Computed properties of Cs2K2OCl2 (I4/mmm)

Cs2K2OCl2 was derived from Cs2K2OI2 (I4/mmm; itself a constructed crystal) by replacing I by Cl.

Method
We optimised the atoms and lattice with plane-wave HSE06 in VASP, keeping the symmetry. For comparison we relaxed it with r2SCAN (VASP) and the machine-learned potential SevenNet-l3i5.

Computing times, on virtual CPUs of a shared Intel Xeon server
Method | k-points | One run
HSE06 (VASP) | 3×3×3 | 7.9 min on 4 CPUs
r2SCAN (VASP) | 5×5×5 | 3.4 min on 1 CPU
SCAN (VASP) | 5×5×5 | 4.1 min on 1 CPU
MS-B86bl (VASP) | 5×5×5 | 3.8 min on 1 CPU
Hartree-Fock (VASP) | 3×3×3 | 8.5 min on 2 CPUs
SevenNet-l3i5 | n/a | under 1 s on 1 CPU
One run is the wall time to compute the 7-atom cell from scratch, at fixed geometry with those k-points, plus any analysis of its bands, orbitals and charges, which differs between methods. Semilocal runs correct the energies, forces and stresses of HSE06 (VASP) for a coarse k-mesh, and a single run's time leaves them out.

The HSE06 k-mesh is coarse, which can put its gap about 0.05 eV off.

Structure
data_Cs2K2OCl2
_symmetry_space_group_name_H-M 'I4/mmm'
_symmetry_Int_Tables_number 139
_cell_length_a 5.21
_cell_length_b 5.21
_cell_length_c 17.531
_cell_angle_alpha 90
_cell_angle_beta 90
_cell_angle_gamma 90
loop_
_atom_site_label
_atom_site_fract_x
_atom_site_fract_y
_atom_site_fract_z
O1 0 0 0
K1 0 0.5 0
Cl1 0 0 0.3701
Cs1 0 0 0.1573

Properties
Band gap (eV): HSE06 gives 2.51, r2SCAN gives 1.66
Formation energy (eV/atom): HSE06 gives −1.621, r2SCAN gives −1.795, SevenNet-l3i5 gives −1.609
Volume per atom (Å³): HSE06 gives 33.98, r2SCAN gives 33.28, SevenNet-l3i5 gives 34.61
Bulk modulus (GPa): SevenNet-l3i5 gives 18

In HSE06 the gap is direct; the valence edge is mainly O p; the conduction edge is mainly Cs s and Cl s. Hartree-Fock typically makes a semiconductor's gap 5.9 eV too wide. Hartree-Fock in the program VASP disagrees on the band gap, giving 9.16 eV. Local-orbital vdW-DF-C09 in the program SIESTA disagrees on the volume per atom, giving 30.52 Å³.

Stability
At 0 K, PBEsol in the program Quantum ESPRESSO finds no imaginary vibration at the zone centre, though local-orbital vdW-DF-C09 in the program SIESTA finds almost no stiffness against one strain.